Relaxed structures: Immm Na2PtO2(010) on Pa-3 RuTe2(110)

2 cells of Na2PtO2(010) on 1 of RuTe2(110), with [100] along [001]; the film is strained by +2.3% and −2.9% in the plane and +0.4% along its normal. The learned potential PET-MAD placed the film on the substrate, for up to three pairs of terminations. DFT then relaxed up to 6 Å on each side of the interface, with the rest of the substrate held and the rest of the film rigid, and the same atoms of each slab alone.

The interface (32 Na, 32 O, 16 Pt, 20 Ru and 40 Te atoms), relaxed in r2SCAN+rVV10:
140
Lattice="6.4169 0 0 0 9.0749 0 0 0 53.76" pbc="T T F"
Te 2.891 9.025 6.807
Te 5.699 1.114 7.861
Te 0.91 3.412 7.905
Ru 3.205 2.182 8.078
Ru 3.142 6.891 8.134
Te 4.08 4.56 8.946
Te 0.74 6.814 8.979
Te 2.368 1.148 10.23
Ru 0.025 4.544 10.193
Te 4.03 7.927 10.245
Ru 6.405 9.067 10.189
Te 5.598 2.277 11.288
Te 2.407 4.547 11.313
Ru 3.208 2.269 12.458
Te 5.603 5.655 12.458
Ru 3.208 6.806 12.458
Te 0.814 7.957 12.458
Te 4.022 0 13.576
Te 0.814 2.269 13.609
Ru 0 0 14.727
Te 4.022 3.386 14.727
Ru 0 4.537 14.727
Te 2.395 5.688 14.727
Te 5.603 6.806 15.844
Te 2.395 0 15.878
Te 5.603 1.118 16.995
Ru 3.208 2.269 16.995
Te 0.814 3.42 16.995
Ru 3.208 6.806 16.995
Te 4.022 4.537 18.113
Te 0.814 6.806 18.146
Ru 0 0 19.264
Te 2.395 1.151 19.264
Ru 0 4.537 19.264
Te 4.022 7.924 19.264
Te 5.603 2.269 20.382
Te 2.395 4.537 20.415
Ru 3.208 2.269 21.533
Te 5.603 5.655 21.533
Ru 3.208 6.806 21.533
Te 0.814 7.957 21.533
Te 4.022 0 22.65
Te 0.814 2.269 22.684
Ru 0.001 0.004 23.803
Te 4.026 3.395 23.808
Ru 0.004 4.542 23.791
Te 2.4 5.686 23.796
Te 5.622 6.798 24.915
Te 2.399 0.006 24.952
Te 5.626 1.143 26.045
Ru 3.21 2.307 26.092
Te 0.785 3.493 26.079
Ru 3.227 6.783 26.092
Te 3.96 4.536 27.298
Te 0.829 6.817 27.254
Ru 6.412 0.002 28.221
Te 4.118 7.986 28.171
Te 2.416 1.137 28.325
Ru 6.326 4.618 28.269
Te 5.91 2.291 29.37
O 6.115 5.471 30.4
O 6.149 8.059 30.715
Pt 1.302 6.743 30.829
Pt 4.497 6.755 30.79
O 2.903 5.486 30.934
Na 1.389 3.868 30.982
Na 4.416 3.946 31.031
Na 4.404 0.525 31.062
Na 1.326 0.561 31.099
O 2.884 7.955 31.247
Na 6.129 5.271 33.16
Na 6.115 8.382 33.204
O 1.304 1.011 33.306
O 4.514 1.009 33.293
Pt 2.909 2.305 33.271
Pt 6.117 2.305 33.314
O 1.308 3.599 33.261
O 4.511 3.6 33.272
Na 2.9 5.309 33.251
Na 2.906 8.425 33.406
Na 1.3 3.899 35.532
Na 4.527 3.903 35.535
O 6.122 5.572 35.499
O 6.121 8.14 35.545
Na 1.289 0.746 35.562
Na 4.537 0.747 35.557
O 2.913 5.57 35.554
Pt 1.307 6.854 35.562
Pt 4.52 6.854 35.559
O 2.914 8.14 35.622
O 1.311 1.062 37.834
O 4.519 1.062 37.834
Pt 2.914 2.336 37.832
Pt 6.122 2.336 37.832
O 1.308 3.611 37.832
O 4.517 3.611 37.832
Na 2.914 5.278 37.833
Na 6.123 5.278 37.833
Na 2.914 8.47 37.832
Na 6.122 8.47 37.832
Na 1.31 0.741 40.112
Na 4.518 0.741 40.112
Na 1.309 3.933 40.111
Na 4.518 3.933 40.111
O 2.915 5.6 40.112
O 6.123 5.6 40.112
Pt 1.31 6.874 40.111
Pt 4.518 6.874 40.111
O 2.912 8.148 40.111
O 6.121 8.148 40.111
O 1.311 1.062 42.391
O 4.519 1.062 42.391
Pt 2.914 2.336 42.389
Pt 6.122 2.336 42.389
O 1.308 3.611 42.39
O 4.517 3.611 42.39
Na 2.914 5.278 42.391
Na 6.123 5.278 42.391
Na 2.914 8.47 42.389
Na 6.122 8.47 42.389
Na 1.311 0.779 44.654
Na 4.52 0.779 44.654
Na 1.305 3.89 44.654
Na 4.513 3.89 44.654
O 2.912 5.587 44.675
O 6.12 5.587 44.675
Pt 1.307 6.87 44.716
Pt 4.516 6.87 44.716
O 2.911 8.155 44.673
O 6.119 8.155 44.673
O 1.31 1.062 46.937
O 4.519 1.062 46.937
Pt 2.913 2.332 46.905
Pt 6.121 2.332 46.905
O 1.308 3.605 46.942
O 4.516 3.605 46.942
Na 2.916 5.137 46.895
Na 6.125 5.137 46.895
Na 2.914 8.606 46.897
Na 6.122 8.606 46.897

The strained slab of Immm Na2PtO2(010) alone (32 Na, 32 O and 16 Pt atoms), relaxed in r2SCAN+rVV10:
80
Lattice="6.4169 0 0 0 9.0749 0 0 0 30.24" pbc="T T F"
Na 1.319 0.591 7.178
Na 4.528 0.591 7.178
Na 1.319 4.102 7.179
Na 4.528 4.102 7.179
O 2.924 5.595 7.16
O 6.132 5.595 7.16
Pt 1.319 6.884 7.187
Pt 4.528 6.884 7.187
O 2.924 8.173 7.16
O 6.132 8.173 7.16
O 1.319 1.065 9.397
O 4.528 1.065 9.397
Pt 2.923 2.346 9.354
Pt 6.132 2.346 9.354
O 1.319 3.628 9.397
O 4.528 3.628 9.397
Na 2.924 5.355 9.422
Na 6.132 5.355 9.422
Na 2.923 8.413 9.421
Na 6.132 8.413 9.421
Na 1.32 0.758 11.689
Na 4.529 0.758 11.689
Na 1.32 3.936 11.689
Na 4.529 3.936 11.689
O 2.924 5.597 11.711
O 6.133 5.596 11.711
Pt 1.32 6.884 11.721
Pt 4.529 6.884 11.721
O 2.924 8.172 11.71
O 6.133 8.172 11.71
O 1.323 1.072 13.974
O 4.531 1.072 13.974
Pt 2.926 2.346 13.973
Pt 6.134 2.346 13.973
O 1.32 3.621 13.973
O 4.528 3.621 13.973
Na 2.926 5.288 13.974
Na 6.134 5.288 13.974
Na 2.926 8.48 13.973
Na 6.134 8.48 13.973
Na 1.322 0.751 16.253
Na 4.53 0.751 16.253
Na 1.321 3.942 16.252
Na 4.53 3.942 16.252
O 2.927 5.61 16.253
O 6.135 5.61 16.253
Pt 1.321 6.884 16.252
Pt 4.53 6.884 16.252
O 2.924 8.158 16.252
O 6.133 8.158 16.252
O 1.323 1.072 18.532
O 4.531 1.072 18.532
Pt 2.926 2.346 18.53
Pt 6.134 2.346 18.53
O 1.32 3.621 18.53
O 4.528 3.621 18.53
Na 2.926 5.288 18.532
Na 6.134 5.288 18.532
Na 2.926 8.48 18.53
Na 6.134 8.48 18.53
Na 1.323 0.789 20.794
Na 4.532 0.789 20.794
Na 1.317 3.9 20.794
Na 4.525 3.9 20.794
O 2.924 5.597 20.816
O 6.132 5.597 20.816
O 2.922 8.165 20.814
O 6.131 8.165 20.814
Pt 1.319 6.88 20.857
Pt 4.527 6.88 20.857
Pt 2.925 2.342 23.046
Pt 6.133 2.342 23.046
Na 2.928 5.147 23.036
Na 6.136 5.147 23.036
Na 2.925 8.616 23.038
Na 6.134 8.616 23.038
O 1.322 1.073 23.078
O 4.531 1.073 23.078
O 1.319 3.615 23.083
O 4.528 3.615 23.083
